Relaxed structures: P63mc GaN(10-10) on F-43m SiC(110)

4 cells of GaN(10-10) on 5 of SiC(110), with [1-210] along [1-10]; the film is strained by +4.9% and −3.3% in the plane and +0.1% along its normal. The learned potential PET-MAD placed the film on the substrate, for up to three pairs of terminations. DFT then relaxed up to 6 Å on each side of the interface, with the rest of the substrate held and the rest of the film rigid, and the same atoms of each slab alone.

The interface (60 C, 56 Ga, 56 N and 60 Si atoms), relaxed in r2SCAN+rVV10:
232
Lattice="3.0762 0 0 0 21.7517 0 0 0 50.4" pbc="T T F"
C 3.074 1.129 7.187
C 3.074 5.479 7.187
C 3.074 9.83 7.187
C 3.074 14.18 7.187
C 3.074 18.531 7.187
Si 1.534 1.952 7.424
Si 1.534 6.303 7.424
Si 1.534 10.653 7.424
Si 1.534 15.003 7.424
Si 1.534 19.354 7.424
Si 3.075 0.003 8.656
C 1.536 3.291 8.693
Si 3.075 4.353 8.656
C 1.536 7.641 8.693
Si 3.075 8.703 8.656
C 1.536 11.992 8.693
Si 3.075 13.054 8.656
C 1.536 16.342 8.693
Si 3.075 17.404 8.656
C 1.536 20.692 8.693
C 3.075 1.085 10.238
C 3.075 5.435 10.238
C 3.075 9.785 10.238
C 3.075 14.136 10.238
C 3.075 18.486 10.238
Si 1.537 2.173 10.264
Si 1.537 6.523 10.264
Si 1.537 10.873 10.264
Si 1.537 15.224 10.264
Si 1.537 19.574 10.264
Si 3.075 0.002 11.778
C 1.536 3.267 11.783
Si 3.075 4.353 11.778
C 1.536 7.617 11.783
Si 3.075 8.703 11.778
C 1.536 11.967 11.783
Si 3.075 13.053 11.778
C 1.536 16.318 11.783
Si 3.075 17.404 11.778
C 1.536 20.668 11.783
C 0 1.088 13.317
Si 1.538 2.175 13.317
C 0 5.438 13.317
Si 1.538 6.526 13.317
C 0 9.788 13.317
Si 1.538 10.876 13.317
C 0 14.139 13.317
Si 1.538 15.226 13.317
C 0 18.489 13.317
Si 1.538 19.576 13.317
Si 0 0 14.855
C 1.538 3.263 14.855
Si 0 4.35 14.855
C 1.538 7.613 14.855
Si 0 8.701 14.855
C 1.538 11.963 14.855
Si 0 13.051 14.855
C 1.538 16.314 14.855
Si 0 17.401 14.855
C 1.538 20.664 14.855
C 0 1.088 16.393
Si 1.538 2.175 16.393
C 0 5.438 16.393
Si 1.538 6.526 16.393
C 0 9.788 16.393
Si 1.538 10.876 16.393
C 0 14.139 16.393
Si 1.538 15.226 16.393
C 0 18.489 16.393
Si 1.538 19.576 16.393
Si 0 0 17.931
C 1.538 3.263 17.931
Si 0 4.35 17.931
C 1.538 7.613 17.931
Si 0 8.701 17.931
C 1.538 11.963 17.931
Si 0 13.051 17.931
C 1.538 16.314 17.931
Si 0 17.401 17.931
C 1.538 20.664 17.931
C 0.004 9.798 19.408
Si 1.544 10.862 19.405
C 0.008 14.153 19.426
Si 1.547 15.224 19.448
C 3.071 1.085 19.534
Si 1.531 2.195 19.528
C 3.071 5.44 19.489
Si 1.534 6.524 19.467
C 0.005 18.467 19.518
Si 1.541 19.572 19.518
Si 3.074 8.715 20.908
C 1.556 11.984 20.874
Si 0.023 13.024 20.901
C 1.531 7.657 20.962
C 1.56 16.232 21.017
C 1.522 3.314 21.092
Si 3.059 4.422 21.087
Si 0.017 17.328 21.065
C 1.533 20.626 21.104
Si 3.071 21.746 21.117
C 0.012 9.902 22.321
Si 1.561 10.911 22.35
C 0.069 13.947 22.481
Si 1.582 15.037 22.502
C 3.047 5.647 22.615
Si 1.5 6.733 22.594
C 3.073 1.134 22.703
Si 1.525 2.263 22.687
C 0.008 18.341 22.683
Si 1.54 19.454 22.652
Si 2.924 9.071 23.905
C 1.439 8.016 24.007
C 1.743 11.703 24.046
C 1.516 3.496 24.133
Si 0.126 12.844 24.052
C 1.55 15.979 24.05
Si 3.04 17.014 24.122
C 1.558 20.562 24.139
Si 2.975 4.614 24.157
Si 3.02 21.668 24.167
N 2.236 10.596 25.079
Ga 2.456 14.5 25.571
N 2.615 5.639 25.704
N 2.682 0.736 25.758
Ga 2.282 2.633 25.832
Ga 2.109 7.571 25.839
N 2.749 17.588 25.808
Ga 2.318 19.487 25.811
Ga 0.742 10.475 26.437
N 0.579 8.491 26.723
Ga 1.16 16.767 26.75
Ga 1.085 0.121 26.824
Ga 1.021 5.135 26.816
N 0.958 14.807 26.764
N 0.777 3.235 26.882
N 0.816 19.973 26.897
N 0.861 11.535 28.232
Ga 0.916 13.728 28.392
N 0.948 6.068 28.534
N 0.974 0.744 28.627
Ga 0.807 8.074 28.579
N 0.982 17.191 28.613
Ga 0.897 19.153 28.624
Ga 0.881 2.681 28.674
Ga 2.401 10.899 29.343
Ga 2.501 0.006 29.528
N 2.423 3.443 29.542
Ga 2.475 5.405 29.514
N 2.353 8.86 29.477
N 2.46 14.314 29.451
Ga 2.507 16.361 29.471
N 2.44 19.814 29.556
N 2.448 0.725 31.296
Ga 2.451 2.729 31.304
N 2.448 6.163 31.296
Ga 2.451 8.167 31.304
N 2.448 11.601 31.296
Ga 2.451 13.605 31.304
N 2.448 17.039 31.296
Ga 2.451 19.043 31.304
Ga 0.91 0.01 32.238
N 0.913 3.444 32.246
Ga 0.91 5.448 32.238
N 0.913 8.882 32.246
Ga 0.91 10.886 32.238
N 0.913 14.319 32.246
Ga 0.91 16.324 32.238
N 0.913 19.757 32.246
N 0.91 0.725 34.054
Ga 0.913 2.729 34.062
N 0.91 6.163 34.054
Ga 0.913 8.167 34.062
N 0.91 11.601 34.054
Ga 0.913 13.605 34.062
N 0.91 17.039 34.054
Ga 0.913 19.043 34.062
Ga 2.448 0.01 34.997
N 2.451 3.444 35.005
Ga 2.448 5.448 34.997
N 2.451 8.882 35.005
Ga 2.448 10.886 34.997
N 2.451 14.319 35.005
Ga 2.448 16.324 34.997
N 2.451 19.757 35.005
N 2.448 0.725 36.813
Ga 2.451 2.729 36.821
N 2.448 6.163 36.813
Ga 2.451 8.167 36.821
N 2.448 11.601 36.813
Ga 2.451 13.605 36.821
N 2.448 17.039 36.813
Ga 2.451 19.043 36.821
Ga 0.91 0.01 37.755
N 0.913 3.444 37.764
Ga 0.91 5.448 37.755
N 0.913 8.882 37.764
Ga 0.91 10.886 37.755
N 0.913 14.319 37.764
Ga 0.91 16.324 37.755
N 0.913 19.757 37.764
N 0.91 0.734 39.575
Ga 0.913 2.744 39.589
N 0.91 6.172 39.575
Ga 0.913 8.181 39.589
N 0.91 11.61 39.575
Ga 0.913 13.619 39.589
N 0.91 17.047 39.575
Ga 0.913 19.057 39.589
N 2.451 3.443 40.517
Ga 2.449 5.424 40.459
N 2.451 8.881 40.517
Ga 2.449 10.862 40.459
N 2.451 14.319 40.517
Ga 2.449 16.3 40.459
N 2.451 19.757 40.517
Ga 2.449 21.738 40.459
N 2.451 0.752 42.357
Ga 2.453 2.754 42.427
N 2.451 6.19 42.357
Ga 2.453 8.192 42.427
N 2.451 11.628 42.357
Ga 2.453 13.63 42.427
N 2.451 17.066 42.357
Ga 2.453 19.067 42.427
Ga 0.913 5.264 42.968
Ga 0.913 10.702 42.968
Ga 0.913 16.14 42.968
Ga 0.913 21.578 42.968
N 0.913 3.47 43.233
N 0.913 8.908 43.233
N 0.913 14.345 43.233
N 0.913 19.783 43.233

The strained slab of P63mc GaN(10-10) alone (56 Ga and 56 N atoms), relaxed in r2SCAN+rVV10:
112
Lattice="3.0762 0 0 0 21.7517 0 0 0 30.72" pbc="T T F"
N 2.461 0.747 6.662
N 2.462 6.185 6.662
N 2.461 11.623 6.662
N 2.461 17.061 6.662
Ga 2.461 2.543 6.917
Ga 2.461 7.981 6.917
Ga 2.461 13.419 6.917
Ga 2.461 18.857 6.917
Ga 0.923 0.031 7.458
N 0.923 3.47 7.532
Ga 0.923 5.469 7.458
N 0.923 8.908 7.532
Ga 0.923 10.907 7.458
N 0.923 14.346 7.532
Ga 0.923 16.345 7.458
N 0.923 19.784 7.532
N 0.923 0.722 9.375
Ga 0.923 2.705 9.424
N 0.923 6.16 9.375
Ga 0.923 8.143 9.424
N 0.923 11.598 9.375
Ga 0.923 13.581 9.424
N 0.923 17.036 9.375
Ga 0.923 19.019 9.424
Ga 2.461 0.026 10.297
N 2.461 3.451 10.316
Ga 2.461 5.464 10.297
N 2.461 8.889 10.316
Ga 2.461 10.902 10.297
N 2.461 14.327 10.316
Ga 2.461 16.34 10.297
N 2.461 19.765 10.316
N 2.46 0.725 12.127
Ga 2.462 2.729 12.135
N 2.46 6.163 12.127
Ga 2.462 8.167 12.135
N 2.46 11.601 12.127
Ga 2.462 13.605 12.135
N 2.46 17.039 12.127
Ga 2.462 19.043 12.135
Ga 0.922 0.01 13.069
N 0.925 3.444 13.078
Ga 0.922 5.448 13.069
N 0.925 8.882 13.078
Ga 0.922 10.886 13.069
N 0.925 14.319 13.078
Ga 0.922 16.324 13.069
N 0.925 19.757 13.078
N 0.921 0.725 14.885
Ga 0.924 2.729 14.893
N 0.921 6.163 14.885
Ga 0.924 8.167 14.893
N 0.921 11.601 14.885
Ga 0.924 13.605 14.893
N 0.921 17.039 14.885
Ga 0.924 19.043 14.893
Ga 2.46 0.01 15.828
N 2.463 3.444 15.836
Ga 2.46 5.448 15.828
N 2.463 8.882 15.836
Ga 2.46 10.886 15.828
N 2.463 14.319 15.836
Ga 2.46 16.324 15.828
N 2.463 19.757 15.836
N 2.46 0.725 17.644
N 2.46 6.163 17.644
N 2.46 11.601 17.644
N 2.46 17.039 17.644
Ga 2.462 2.729 17.652
Ga 2.462 8.167 17.652
Ga 2.462 13.605 17.652
Ga 2.462 19.043 17.652
Ga 0.922 0.01 18.586
N 0.925 3.444 18.595
Ga 0.922 5.448 18.586
N 0.925 8.882 18.595
Ga 0.922 10.886 18.586
N 0.925 14.319 18.595
Ga 0.922 16.324 18.586
N 0.925 19.757 18.595
N 0.922 0.734 20.406
Ga 0.925 2.744 20.42
N 0.922 6.172 20.406
Ga 0.925 8.181 20.42
N 0.922 11.61 20.406
Ga 0.925 13.619 20.42
N 0.922 17.047 20.406
Ga 0.925 19.057 20.42
N 2.463 3.443 21.348
Ga 2.461 5.424 21.29
N 2.463 8.881 21.348
Ga 2.461 10.862 21.29
N 2.463 14.319 21.348
Ga 2.461 16.3 21.29
N 2.463 19.757 21.348
Ga 2.461 21.738 21.29
N 2.463 0.752 23.189
N 2.463 6.19 23.189
N 2.463 11.628 23.189
N 2.463 17.066 23.189
Ga 2.465 2.754 23.258
Ga 2.465 8.192 23.258
Ga 2.465 13.63 23.258
Ga 2.465 19.067 23.258
Ga 0.925 5.264 23.799
Ga 0.925 10.702 23.799
Ga 0.925 16.14 23.799
Ga 0.925 21.578 23.799
N 0.925 3.47 24.064
N 0.925 8.908 24.064
N 0.925 14.345 24.064
N 0.925 19.783 24.064
